Relaxed structures from a DFT study of the I2 stacking fault on (0001) in a random wurtzite Ga0.5Al0.5N alloy

They can include metastable forms and reference structures, such as a clean host or a free molecule. Learned potentials proposed many of the starting structures, and made any amorphous part.

The alloy (36 Al, 36 Ga and 72 N atoms), relaxed in r2SCAN:
144
Lattice="9.4305 -5.4447 0 0 10.8894 0 -1.5718 -0.9075 15.2951" pbc="T T T"
Al 4.724 -2.738 0.326
Al 7.866 -2.738 0.323
Al -0.009 0.003 0.31
Ga 3.127 0.005 0.318
Ga 6.299 -0.008 0.33
Ga 1.55 2.725 0.308
Ga 4.712 2.731 0.323
Ga 7.866 2.727 0.316
Al 0.001 5.443 0.331
Al 6.294 5.446 0.325
Al 3.142 5.453 0.32
Ga 1.564 8.17 0.306
N 4.715 -2.718 2.214
N 7.901 -2.71 2.22
N 0.052 -0.032 2.215
N -0.048 5.428 2.239
N 3.128 5.437 2.205
N 6.301 5.387 2.22
N 3.143 0.061 2.279
N 6.289 0.057 2.282
N 1.529 2.697 2.266
N 4.751 2.702 2.286
N 7.872 2.722 2.289
N 1.526 8.193 2.254
Ga 7.881 -4.552 2.861
Ga 3.133 -1.8 2.877
Ga 6.3 -1.804 2.871
Al 1.561 0.909 2.878
Al 4.718 0.912 2.884
Al 7.861 0.918 2.885
Al 0 3.635 2.866
Ga 3.132 3.618 2.886
Al 6.303 3.613 2.874
Ga 4.719 6.337 2.864
Ga 1.554 6.355 2.88
Al -0.006 9.083 2.885
N 7.901 -4.563 4.81
N 3.096 -1.835 4.821
N 6.289 -1.784 4.818
N 1.529 0.931 4.777
N 4.738 0.88 4.774
N 7.837 0.928 4.785
N 0.04 3.621 4.753
N 6.329 3.606 4.764
N 3.1 3.65 4.843
N 4.683 6.323 4.807
N 1.603 6.381 4.834
N 0.008 9.077 4.792
Ga 4.704 -2.725 5.439
Ga 7.88 -2.721 5.422
Al 0.017 -0.015 5.419
Ga 3.126 0.008 5.424
Al 6.294 0.014 5.404
Al 1.557 2.714 5.419
Ga 4.72 2.721 5.408
Al 7.878 2.725 5.396
Ga 0.002 5.443 5.427
Al 3.132 5.448 5.435
Ga 6.294 5.433 5.423
Al 1.552 8.171 5.436
N 0.041 -0.027 7.32
N 6.294 0.008 7.296
N 1.527 2.688 7.325
N 4.715 2.723 7.346
N 7.908 2.748 7.291
N 3.139 5.489 7.332
N 1.562 8.167 7.348
N 4.673 -2.733 7.39
N 7.906 -2.698 7.363
N 3.095 -0.021 7.374
N 0.046 5.415 7.378
N 6.257 5.475 7.367
Ga 7.882 -4.54 7.976
Al 3.118 -1.818 7.964
Ga 6.291 -1.814 7.973
Al 1.558 0.902 7.971
Ga 4.705 0.892 7.973
Ga 7.876 0.919 7.967
Al 0.018 3.627 7.985
Ga 3.121 3.635 7.958
Ga 6.307 3.629 7.972
Al 1.576 6.365 7.952
Al 4.701 6.355 7.961
Al 0.008 9.08 7.954
N 1.531 6.341 9.848
N 4.718 6.343 9.847
N 7.908 -4.514 9.924
N 3.131 -1.771 9.861
N 6.341 -1.831 9.916
N 1.561 0.906 9.883
N 4.684 0.875 9.913
N 7.896 0.939 9.919
N 0.007 3.631 9.892
N 3.102 3.597 9.905
N 6.326 3.6 9.913
N -0.051 9.111 9.861
Ga 4.713 -2.716 10.504
Al 7.888 -2.724 10.515
Al 0.009 0.002 10.512
Al 3.121 0.007 10.505
Ga 6.3 0.005 10.538
Al 1.553 2.706 10.503
Ga 4.715 2.715 10.534
Al 7.875 2.727 10.53
Al 0.001 5.438 10.493
Ga 3.13 5.444 10.503
Ga 6.303 5.447 10.527
Ga 1.548 8.177 10.496
N 7.866 -2.775 12.408
N 4.712 -2.722 12.444
N 0.004 -0.003 12.422
N 3.142 0.047 12.409
N 1.571 2.682 12.4
N 7.861 2.724 12.438
N 3.142 5.448 12.439
N -0.041 5.464 12.391
N 1.521 8.2 12.444
N 6.287 0.038 12.482
N 4.762 2.706 12.483
N 6.327 5.415 12.474
Al 1.565 0.9 13.024
Al 4.71 0.906 13.049
Al 7.857 0.92 13.046
Al -0.027 9.093 13.043
Al 7.874 -4.554 13.05
Ga 3.129 -1.795 13.063
Ga 6.308 -1.817 13.075
Ga -0.001 3.632 13.054
Ga 3.145 3.614 13.071
Al 6.306 3.62 13.069
Ga 4.732 6.342 13.095
Ga 1.553 6.361 13.066
N 1.565 0.918 14.923
N 4.711 0.902 14.941
N 7.859 0.857 14.947
N -0.049 9.099 14.942
N 7.817 -4.563 14.958
N 3.139 -1.862 15.013
N 6.334 -1.852 15.029
N 0.002 3.68 15.014
N 3.142 3.68 15.027
N 6.285 3.672 14.975
N 1.608 6.337 15.02
N 4.721 6.35 15.057

The alloy (36 Al, 36 Ga and 72 N atoms), relaxed in r2SCAN:
144
Lattice="9.4305 -5.4447 0 0 10.8894 0 0 1.8149 15.2953" pbc="T T T"
Al 7.874 -2.714 0.324
Ga 3.133 -0.004 0.303
Al 6.297 -0.013 0.317
Al 1.568 2.719 0.312
Ga 4.704 2.708 0.321
Ga 7.867 2.707 0.303
Al 0.002 5.446 0.318
Ga 3.121 5.454 0.338
Ga 6.297 5.458 0.336
Al 1.56 8.163 0.324
Al 4.715 8.175 0.322
Ga 0.007 10.902 0.319
N 7.877 -2.778 2.22
N 6.287 0.005 2.207
N 1.626 2.686 2.217
N 0.039 5.465 2.216
N 1.516 8.148 2.233
N 4.699 8.158 2.207
N 3.095 0.022 2.252
N 4.717 2.773 2.281
N 7.858 2.776 2.262
N 3.099 5.42 2.289
N 6.328 5.426 2.297
N 0.012 10.891 2.29
Ga 6.292 -1.83 2.861
Al 1.567 0.914 2.887
Ga 4.703 0.915 2.878
Ga 7.868 0.921 2.867
Ga 0.026 3.62 2.856
Al 3.135 3.627 2.882
Al 6.291 3.632 2.88
Al 9.427 3.64 2.877
Ga 4.707 6.341 2.893
Al 7.878 6.339 2.879
Al 1.568 6.359 2.871
Ga 3.122 9.073 2.877
N 6.255 -1.842 4.805
N 1.58 0.909 4.793
N 4.668 0.885 4.821
N 7.859 0.941 4.815
N 0.044 3.607 4.807
N 6.312 3.602 4.771
N 3.103 3.652 4.779
N 9.407 3.651 4.78
N 1.61 6.346 4.757
N 7.903 6.331 4.768
N 4.674 6.374 4.849
N 3.174 9.103 4.832
Ga 7.867 -2.732 5.423
Al 3.124 0.003 5.436
Ga 6.276 -0.002 5.44
Al 1.589 2.708 5.419
Ga 4.7 2.729 5.423
Al 7.866 2.737 5.404
Ga 0.02 5.448 5.422
Al 3.129 5.437 5.419
Ga 6.294 5.443 5.409
Ga 1.572 8.167 5.427
Al 4.704 8.172 5.435
Al 0.02 10.892 5.395
N 3.134 -0.001 7.347
N 1.612 2.695 7.319
N 7.867 2.73 7.294
N 3.098 5.41 7.326
N 6.287 5.444 7.348
N 4.711 8.212 7.333
N 0.049 10.915 7.291
N 7.829 -2.691 7.367
N 6.245 -0.011 7.39
N 4.667 2.701 7.372
N 0.046 5.469 7.362
N 1.617 8.138 7.377
Al 6.273 -1.812 7.963
Al 1.58 0.913 7.954
Al 4.69 0.905 7.963
Ga 7.863 0.91 7.972
Ga 0.024 3.627 7.976
Al 3.13 3.624 7.97
Ga 6.277 3.613 7.973
Al 1.589 6.35 7.984
Ga 4.692 6.358 7.958
Ga 7.879 6.351 7.973
Ga 0.018 9.085 7.968
Al 3.147 9.087 7.952
N 6.289 -1.824 9.849
N 3.102 9.064 9.848
N 1.522 0.943 9.859
N 7.912 0.895 9.914
N 4.703 0.954 9.858
N 3.131 3.626 9.882
N 6.256 3.595 9.913
N 0.05 3.654 9.925
N 4.673 6.32 9.906
N 7.898 6.323 9.915
N 1.578 6.353 9.891
N 0.038 9.104 9.919
Ga 7.876 -2.719 10.528
Ga 3.122 0.011 10.495
Ga 6.285 0.01 10.501
Al 1.579 2.722 10.515
Al 4.691 2.73 10.507
Ga 7.873 2.729 10.543
Al 0.025 5.445 10.513
Al 3.122 5.426 10.499
Ga 6.286 5.434 10.531
Al 1.573 8.158 10.496
Ga 4.699 8.168 10.505
Al 0.019 10.893 10.527
N 3.1 0.035 12.441
N 6.285 0.008 12.438
N 9.426 -0.049 12.404
N 1.572 2.712 12.428
N 4.71 2.773 12.411
N 3.137 5.399 12.394
N 1.533 8.179 12.396
N 4.71 8.172 12.444
N 0.007 10.888 12.432
N 7.901 -2.75 12.478
N 7.863 2.766 12.489
N 6.332 5.422 12.479
Al 1.548 0.915 13.046
Al 3.131 3.621 13.03
Al 7.878 6.339 13.048
Ga 6.303 -1.818 13.085
Ga 4.705 0.931 13.065
Ga 7.875 0.911 13.083
Al 0.017 3.621 13.053
Al 6.28 3.625 13.058
Ga 1.566 6.343 13.053
Ga 4.714 6.332 13.055
Al 0.008 9.09 13.054
Ga 3.121 9.088 13.072
N 3.097 3.647 14.932
N 7.863 6.352 14.94
N 1.562 11.747 14.946
N 6.293 -1.76 15.036
N 4.752 0.893 15.02
N 7.869 0.909 15.049
N 6.279 3.574 14.958
N 0.002 3.678 14.964
N 1.531 6.329 15.01
N 4.708 6.361 14.998
N 0.048 9.043 14.961
N 3.141 9.124 15.028

The alloy (36 Al, 36 Ga and 72 N atoms), relaxed in r2SCAN:
144
Lattice="9.4305 -5.4447 0 0 10.8894 0 1.5718 -0.9075 15.2956" pbc="T T T"
Al 9.43 -5.431 0.301
Al 7.88 -2.742 0.316
Al 3.126 0.006 0.317
Ga 6.285 0.002 0.334
Ga 9.448 0.002 0.323
Al 1.57 2.707 0.302
Ga 4.687 2.716 0.315
Ga 7.86 2.74 0.31
Al 3.14 5.432 0.345
Al 6.292 5.442 0.313
Ga 1.575 8.188 0.329
Ga 4.717 8.16 0.328
N 7.865 -2.72 2.207
N 3.19 -0.032 2.221
N 1.608 2.734 2.204
N 3.091 5.422 2.249
N 6.272 5.431 2.2
N 9.439 5.392 2.201
N 6.291 0.059 2.292
N 9.434 0.062 2.277
N 4.667 2.691 2.271
N 7.895 2.707 2.276
N 1.582 8.173 2.298
N 4.672 8.188 2.272
Al 3.139 -1.806 2.891
Ga 6.283 -1.804 2.881
Ga 9.444 -1.8 2.866
Ga 1.588 0.894 2.855
Al 4.704 0.904 2.882
Al 7.865 0.917 2.884
Al 3.138 3.629 2.867
Ga 6.274 3.614 2.883
Al 9.444 3.621 2.871
Ga 4.698 6.347 2.884
Ga 7.861 6.336 2.86
Al 1.573 6.366 2.887
N 3.152 -1.812 4.797
N 6.243 -1.836 4.824
N 9.433 -1.782 4.815
N 1.612 0.882 4.805
N 4.673 0.929 4.779
N 7.885 0.883 4.773
N 3.182 3.618 4.754
N 6.244 3.649 4.842
N 9.472 3.61 4.761
N 7.826 6.324 4.804
N 1.551 6.374 4.787
N 4.748 6.378 4.836
Ga 7.85 -2.725 5.44
Al 3.159 -0.014 5.418
Ga 6.272 0.008 5.424
Al 9.439 0.015 5.405
Ga 1.591 2.724 5.422
Al 4.7 2.713 5.418
Ga 7.864 2.723 5.408
Ga 3.146 5.441 5.427
Al 6.276 5.447 5.435
Ga 9.436 5.435 5.423
Al 1.59 8.172 5.395
Al 4.697 8.17 5.436
N 3.183 -0.027 7.319
N 9.438 0.007 7.297
N 4.67 2.688 7.324
N 7.859 2.723 7.346
N 6.283 5.489 7.333
N 1.62 8.194 7.291
N 4.705 8.166 7.348
N 9.401 -5.414 7.366
N 7.817 -2.734 7.391
N 6.239 -0.021 7.373
N 1.618 2.746 7.363
N 3.189 5.414 7.378
Al 3.152 -1.809 7.953
Al 6.261 -1.817 7.963
Ga 9.435 -1.814 7.974
Ga 1.596 0.905 7.976
Al 4.701 0.902 7.969
Ga 7.848 0.892 7.973
Al 3.161 3.626 7.985
Ga 6.263 3.634 7.958
Ga 9.451 3.629 7.973
Ga 1.589 6.365 7.968
Al 4.719 6.365 7.952
Al 7.844 6.355 7.963
N 4.673 6.34 9.848
N 7.862 6.342 9.849
N 3.094 -1.778 9.858
N 6.272 -1.769 9.86
N 9.483 -1.831 9.918
N 1.623 0.931 9.923
N 4.703 0.904 9.88
N 7.827 0.876 9.913
N 3.152 3.628 9.892
N 6.245 3.596 9.905
N 9.47 3.601 9.914
N 1.609 6.385 9.921
Ga 9.45 -5.441 10.527
Ga 7.853 -2.715 10.501
Al 3.153 0.001 10.513
Al 6.263 0.009 10.505
Ga 9.443 0.007 10.538
Al 1.6 2.721 10.515
Al 4.697 2.701 10.504
Ga 7.859 2.716 10.534
Al 3.143 5.434 10.493
Ga 6.272 5.442 10.503
Al 1.59 8.176 10.529
Ga 4.689 8.176 10.497
N 7.847 -2.719 12.441
N 3.147 -0.005 12.423
N 6.284 0.053 12.408
N 1.575 2.671 12.409
N 4.718 2.671 12.4
N 6.284 5.445 12.439
N 3.097 5.453 12.391
N 1.579 8.177 12.437
N 4.662 8.194 12.447
N 9.478 -5.47 12.474
N 9.43 0.043 12.484
N 7.907 2.71 12.483
Al 4.705 0.892 13.04
Al 7.852 0.91 13.049
Al 1.573 6.373 13.036
Ga 7.876 -4.547 13.082
Al 3.122 -1.795 13.056
Ga 6.267 -1.789 13.059
Ga 9.444 -1.815 13.067
Al 1.593 0.896 13.058
Ga 3.149 3.621 13.054
Ga 6.286 3.613 13.073
Al 9.452 3.625 13.065
Ga 4.69 6.352 13.064
N 4.668 0.877 14.95
N 7.849 0.912 14.942
N 1.581 6.36 14.931
N 7.901 -4.556 15.033
N 9.437 -1.864 15.017
N 3.136 -1.764 14.966
N 6.242 -1.794 15.005
N 1.581 0.91 14.978
N 3.19 3.598 15.012
N 6.284 3.672 15.03
N 9.435 3.682 14.97
N 4.708 6.301 15.011

The alloy (36 Al, 36 Ga and 72 N atoms), relaxed in r2SCAN:
144
Lattice="9.4305 -5.4447 0 0 10.8894 0 0 -1.8149 15.2957" pbc="T T T"
Al 7.873 -4.523 0.283
Ga 3.125 -1.812 0.323
Al 6.292 -1.83 0.319
Al 1.566 0.924 0.287
Ga 4.705 0.902 0.322
Ga 7.869 0.892 0.315
Al 0.006 3.617 0.314
Ga 3.128 3.63 0.309
Ga 6.299 3.634 0.307
Al 1.562 6.352 0.322
Al 4.715 6.363 0.306
Ga 0.007 9.075 0.304
N 7.876 -4.533 2.184
N 6.281 -1.77 2.212
N 1.614 0.938 2.194
N 0.052 3.659 2.221
N 1.523 6.382 2.229
N 4.711 6.358 2.192
N 3.078 -1.783 2.28
N 4.712 0.859 2.281
N 7.857 0.896 2.281
N 3.116 3.613 2.256
N 6.332 3.587 2.26
N 0 9.023 2.261
Ga 7.87 -2.703 2.849
Ga 0.025 -0.007 2.848
Ga 4.697 -2.705 2.863
Al 3.126 0.013 2.872
Al 6.291 -0.001 2.865
Al 9.429 0.003 2.865
Al 1.573 2.719 2.852
Ga 4.712 2.711 2.892
Al 7.876 2.695 2.871
Ga 6.293 5.441 2.853
Ga 3.129 5.459 2.869
Al 1.56 8.16 2.887
N 1.614 2.707 4.744
N 4.663 -2.741 4.812
N 7.86 -2.685 4.804
N 0.046 -0.024 4.804
N 3.096 0.03 4.775
N 6.314 -0.028 4.761
N 9.406 0.019 4.774
N 7.906 2.693 4.764
N 6.254 5.421 4.802
N 3.178 5.479 4.83
N 1.578 8.162 4.797
N 4.673 2.745 4.852
Ga 6.275 -3.628 5.433
Al 1.588 -0.924 5.423
Ga 4.696 -0.897 5.417
Al 7.866 -0.894 5.408
Ga 0.019 1.818 5.416
Al 3.13 1.809 5.429
Ga 6.294 1.811 5.41
Ga 1.576 4.534 5.416
Al 4.705 4.544 5.439
Ga 7.867 4.525 5.415
Al 0.02 7.256 5.408
Al 3.125 7.264 5.444
N 1.613 -0.936 7.322
N 7.866 -0.9 7.296
N 3.098 1.78 7.331
N 6.288 1.813 7.349
N 4.711 4.582 7.335
N 0.049 7.283 7.298
N 6.245 -3.64 7.386
N 4.667 -0.928 7.369
N 0.046 1.839 7.358
N 1.618 4.506 7.371
N 7.829 4.567 7.362
N 3.135 7.259 7.352
Al 4.691 -2.724 7.963
Ga 7.862 -2.722 7.971
Ga 0.022 -0.002 7.972
Al 3.131 -0.007 7.971
Ga 6.276 -0.017 7.974
Al 1.587 2.719 7.983
Ga 4.693 2.727 7.959
Ga 7.879 2.723 7.974
Al 6.274 5.448 7.959
Ga 0.019 5.453 7.969
Al 3.147 5.456 7.951
Al 1.581 8.172 7.958
N 3.101 5.433 9.847
N 6.29 5.434 9.845
N 4.701 -2.677 9.859
N 7.912 -2.738 9.913
N 0.05 0.024 9.921
N 3.133 -0.003 9.883
N 6.256 -0.034 9.914
N 1.578 2.722 9.89
N 4.673 2.689 9.907
N 7.899 2.695 9.916
N 0.037 5.476 9.92
N 1.523 8.204 9.863
Ga 6.283 -3.624 10.497
Al 1.58 -0.905 10.512
Al 4.692 -0.901 10.507
Ga 7.873 -0.903 10.541
Al 0.027 1.814 10.512
Al 3.122 1.796 10.503
Ga 6.287 1.806 10.531
Al 1.572 4.528 10.493
Ga 4.7 4.537 10.501
Ga 7.877 4.543 10.529
Al 0.019 7.265 10.53
Ga 3.121 7.268 10.498
N 6.28 -3.63 12.434
N 1.575 -0.91 12.422
N 4.713 -0.859 12.41
N 0 1.763 12.404
N 3.137 1.77 12.402
N 4.709 4.54 12.439
N 1.528 4.552 12.387
N 0.009 7.264 12.437
N 3.095 7.288 12.447
N 7.862 -0.87 12.488
N 6.335 1.797 12.479
N 7.903 4.513 12.48
Al 3.136 -0.011 13.034
Al 0.004 5.461 13.047
Al 1.551 8.188 13.047
Ga 4.703 -2.704 13.062
Ga 7.872 -2.728 13.075
Al 0.021 -0.009 13.059
Al 6.282 -0.002 13.052
Ga 1.564 2.722 13.054
Ga 4.715 2.703 13.062
Al 7.881 2.714 13.059
Ga 3.116 5.448 13.072
Ga 6.298 5.437 13.088
N 1.57 -2.669 14.943
N 3.111 -0.016 14.933
N 6.285 -0.009 14.943
N 0.04 5.427 14.943
N 4.749 -2.755 15.004
N 7.863 -2.783 15.024
N 0.007 0.01 14.973
N 1.525 2.749 15.006
N 4.708 2.762 15.005
N 7.869 2.769 14.953
N 3.132 5.403 15.023
N 6.287 5.443 15.041

The alloy (36 Al, 36 Ga and 72 N atoms), relaxed in r2SCAN:
144
Lattice="9.4305 -5.4447 0 0 10.8894 0 1.5718 0.9075 15.2957" pbc="T T T"
Al 6.293 -1.83 0.308
Al 9.431 -1.833 0.295
Al 1.559 0.913 0.29
Ga 4.693 0.916 0.32
Ga 7.868 0.899 0.296
Ga 3.131 3.635 0.315
Ga 6.293 3.634 0.319
Ga 9.438 3.632 0.312
Al 1.577 6.353 0.318
Al 4.718 6.363 0.318
Al 7.873 6.356 0.294
Ga 3.131 9.078 0.327
N 6.281 -1.811 2.194
N 9.445 -1.817 2.193
N 1.572 0.858 2.199
N 7.856 0.951 2.247
N 4.687 6.341 2.211
N 7.905 6.309 2.198
N 1.619 6.385 2.224
N 4.653 0.943 2.275
N 6.29 3.576 2.28
N 9.429 3.616 2.277
N 3.184 3.657 2.266
N 3.093 9.107 2.286
Ga 7.862 -2.738 2.847
Al 9.448 5.425 2.846
Al 3.125 0.008 2.883
Ga 6.266 0.012 2.865
Ga 9.446 0.012 2.855
Ga 1.591 2.703 2.856
Al 4.709 2.731 2.886
Al 7.866 2.724 2.872
Ga 6.286 5.439 2.868
Al 3.15 5.454 2.855
Al 1.562 8.168 2.878
Ga 4.702 8.175 2.875
N 3.188 5.435 4.747
N 9.477 5.418 4.744
N 7.824 -2.753 4.797
N 3.146 0.001 4.795
N 6.234 -0.021 4.815
N 9.433 0.033 4.81
N 1.615 2.691 4.809
N 7.887 2.693 4.766
N 4.674 2.75 4.785
N 6.246 5.469 4.834
N 1.542 8.185 4.783
N 4.75 8.199 4.834
Ga 9.436 -3.645 5.415
Al 4.693 -0.903 5.442
Ga 7.846 -0.91 5.431
Al 3.161 1.799 5.427
Ga 6.271 1.823 5.422
Al 9.436 1.825 5.414
Ga 1.594 4.538 5.416
Al 4.705 4.533 5.426
Ga 7.866 4.536 5.401
Ga 3.146 7.259 5.422
Al 6.276 7.264 5.437
Al 1.588 9.982 5.403
N 3.185 1.787 7.325
N 9.438 1.822 7.301
N 4.671 4.505 7.328
N 7.86 4.538 7.342
N 6.283 7.304 7.333
N 1.62 10.008 7.295
N 9.4 -3.601 7.361
N 4.705 -0.907 7.351
N 7.817 -0.919 7.385
N 6.24 1.794 7.373
N 1.619 4.561 7.359
N 3.189 7.23 7.375
Al 7.846 -2.72 7.958
Al 3.152 0.005 7.958
Al 6.263 -0.002 7.963
Ga 9.434 -0.002 7.971
Ga 1.594 2.72 7.973
Al 4.703 2.718 7.971
Ga 7.848 2.707 7.974
Al 3.16 5.442 7.984
Ga 9.45 5.445 7.973
Ga 6.266 5.45 7.958
Ga 1.59 8.177 7.969
Al 4.719 8.179 7.951
N 7.862 -2.733 9.845
N 4.674 8.156 9.847
N 3.095 0.036 9.862
N 6.274 0.045 9.859
N 9.483 -0.016 9.915
N 1.621 2.746 9.921
N 4.704 2.72 9.882
N 7.827 2.689 9.914
N 3.15 5.445 9.891
N 6.245 5.411 9.905
N 9.47 5.417 9.915
N 1.609 8.199 9.92
Ga 9.448 -3.625 10.529
Ga 4.693 -0.898 10.497
Ga 7.854 -0.902 10.499
Al 3.152 1.817 10.512
Al 6.263 1.822 10.507
Ga 9.445 1.82 10.541
Al 1.599 4.535 10.513
Al 4.694 4.519 10.504
Ga 7.859 4.53 10.531
Al 3.144 7.251 10.493
Ga 6.272 7.259 10.501
Al 1.59 9.988 10.53
N 4.668 -0.877 12.446
N 7.85 -0.909 12.436
N 3.146 1.811 12.421
N 6.282 1.866 12.411
N 1.572 4.484 12.407
N 4.709 4.494 12.402
N 3.102 7.275 12.388
N 6.282 7.262 12.437
N 1.58 9.987 12.437
N 9.473 -3.657 12.48
N 9.434 1.856 12.489
N 7.906 4.521 12.477
Al 3.124 0.019 13.047
Al 4.703 2.714 13.035
Al 1.58 8.185 13.049
Ga 7.871 -2.734 13.091
Ga 6.274 0.022 13.064
Ga 9.443 -0.004 13.069
Al 1.591 2.709 13.059
Al 7.851 2.723 13.051
Ga 3.137 5.444 13.055
Ga 6.288 5.427 13.062
Al 9.451 5.434 13.061
Ga 4.693 8.172 13.07
N 3.144 0.046 14.941
N 4.667 2.712 14.935
N 7.849 2.719 14.939
N 1.621 8.151 14.947
N 7.862 -2.73 15.046
N 9.433 -0.056 15.017
N 6.322 -0.023 15.008
N 1.575 2.724 14.971
N 3.097 5.47 15.009
N 6.282 5.488 15.003
N 9.437 5.482 14.955
N 4.715 8.13 15.018

The alloy (36 Al, 36 Ga and 72 N atoms), relaxed in r2SCAN:
144
Lattice="9.4305 -5.4447 0 0 10.8894 0 -1.5718 0.9075 15.2958" pbc="T T T"
Al 7.868 -4.53 0.3
Al 6.297 -1.829 0.313
Al 1.547 0.922 0.294
Ga 4.705 0.913 0.305
Ga 7.88 0.904 0.309
Al 0.002 3.616 0.308
Ga 3.124 3.62 0.324
Ga 6.294 3.638 0.321
Al 1.571 6.347 0.306
Al 4.721 6.353 0.322
Ga 0.002 9.087 0.311
Ga 3.137 9.073 0.297
N 6.297 -1.809 2.206
N 1.51 0.939 2.206
N 0.044 3.653 2.21
N 1.54 6.336 2.202
N 4.756 6.312 2.219
N 7.863 6.302 2.208
N 3.132 9.079 2.236
N 7.909 0.943 2.27
N 4.707 0.956 2.252
N 3.141 3.573 2.284
N 6.288 3.618 2.285
N -0.045 9.103 2.273
Ga 7.883 -2.736 2.847
Al -0.008 0.008 2.869
Ga 3.112 0.023 2.863
Ga 6.296 0.017 2.866
Al 1.558 2.722 2.866
Al 4.722 2.729 2.876
Al 7.853 2.731 2.884
Al 0.011 5.439 2.85
Ga 3.137 5.435 2.872
Al 6.307 5.428 2.852
Ga 1.552 8.165 2.879
Ga 4.719 8.154 2.862
N 0.047 5.428 4.743
N 6.337 5.421 4.749
N 7.905 -2.751 4.802
N 0.009 0 4.784
N 3.087 -0.017 4.813
N 6.287 0.037 4.819
N 1.528 2.745 4.769
N 4.744 2.696 4.769
N 7.833 2.743 4.788
N 3.101 5.467 4.837
N 4.681 8.138 4.808
N 1.605 8.194 4.837
Ga 4.699 -0.907 5.434
Ga 7.881 -0.907 5.415
Al 0.018 1.798 5.422
Ga 3.127 1.825 5.42
Al 6.294 1.829 5.417
Al 1.561 4.526 5.423
Ga 4.725 4.539 5.403
Al 7.88 4.54 5.403
Ga 6.296 7.248 5.416
Ga 0.002 7.253 5.422
Al 3.132 7.262 5.441
Al 1.55 9.984 5.441
N 0.041 1.787 7.321
N 6.294 1.824 7.303
N 1.527 4.501 7.326
N 4.716 4.539 7.343
N 7.908 4.565 7.295
N 3.138 7.303 7.336
N 6.258 -3.6 7.362
N 4.671 -0.918 7.388
N 7.906 -0.884 7.358
N 3.095 1.795 7.371
N 0.045 7.228 7.376
N 1.561 9.982 7.351
Ga 7.882 -2.725 7.973
Al 0.009 0.006 7.958
Al 3.118 -0.001 7.964
Ga 6.291 -0.001 7.97
Al 1.559 2.716 7.971
Ga 4.703 2.708 7.974
Ga 7.878 2.734 7.969
Al 0.017 5.441 7.983
Ga 3.121 5.449 7.958
Ga 6.307 5.446 7.973
Al 1.575 8.179 7.952
Al 4.701 8.17 7.958
N 1.53 8.156 9.848
N 4.719 8.156 9.844
N 7.908 -2.699 9.921
N -0.048 0.037 9.863
N 3.13 0.046 9.861
N 6.34 -0.015 9.914
N 1.56 2.719 9.882
N 4.684 2.689 9.914
N 7.897 2.755 9.92
N 0.007 5.444 9.891
N 3.1 5.41 9.905
N 6.327 5.417 9.915
Ga 6.305 -3.625 10.528
Ga 4.713 -0.902 10.497
Al 7.886 -0.909 10.513
Al 0.007 1.817 10.513
Al 3.12 1.823 10.508
Ga 6.302 1.82 10.54
Al 1.551 4.518 10.504
Ga 4.715 4.53 10.531
Al 7.877 4.544 10.53
Al 0.001 7.25 10.492
Ga 3.129 7.258 10.5
Ga 1.549 9.991 10.499
N 7.858 -0.96 12.405
N 4.711 -0.91 12.434
N 0 1.812 12.422
N 3.141 1.867 12.412
N 1.566 4.491 12.401
N 7.867 4.545 12.436
N -0.042 7.273 12.388
N 3.14 7.259 12.437
N 6.329 -3.655 12.478
N 1.524 -0.879 12.45
N 6.292 1.856 12.488
N 4.762 4.522 12.477
Al -0.021 0.021 13.049
Al 1.559 2.711 13.036
Al 7.866 2.743 13.047
Al 7.874 -2.732 13.06
Ga 3.136 0.021 13.058
Ga 6.301 -0.003 13.073
Al 4.713 2.725 13.052
Ga -0.006 5.44 13.053
Ga 3.141 5.423 13.065
Al 6.306 5.437 13.059
Ga 1.55 8.166 13.069
Ga 4.727 8.157 13.092
N 0 0.053 14.946
N 1.524 2.701 14.936
N 4.72 2.723 14.942
N -1.521 8.161 14.944
N 7.853 -2.714 14.971
N 6.293 -0.051 15.023
N 3.187 -0.024 14.999
N -0.044 5.463 15.005
N 3.13 5.478 15.008
N 6.29 5.49 14.951
N 1.573 8.117 15.019
N 4.715 8.162 15.046
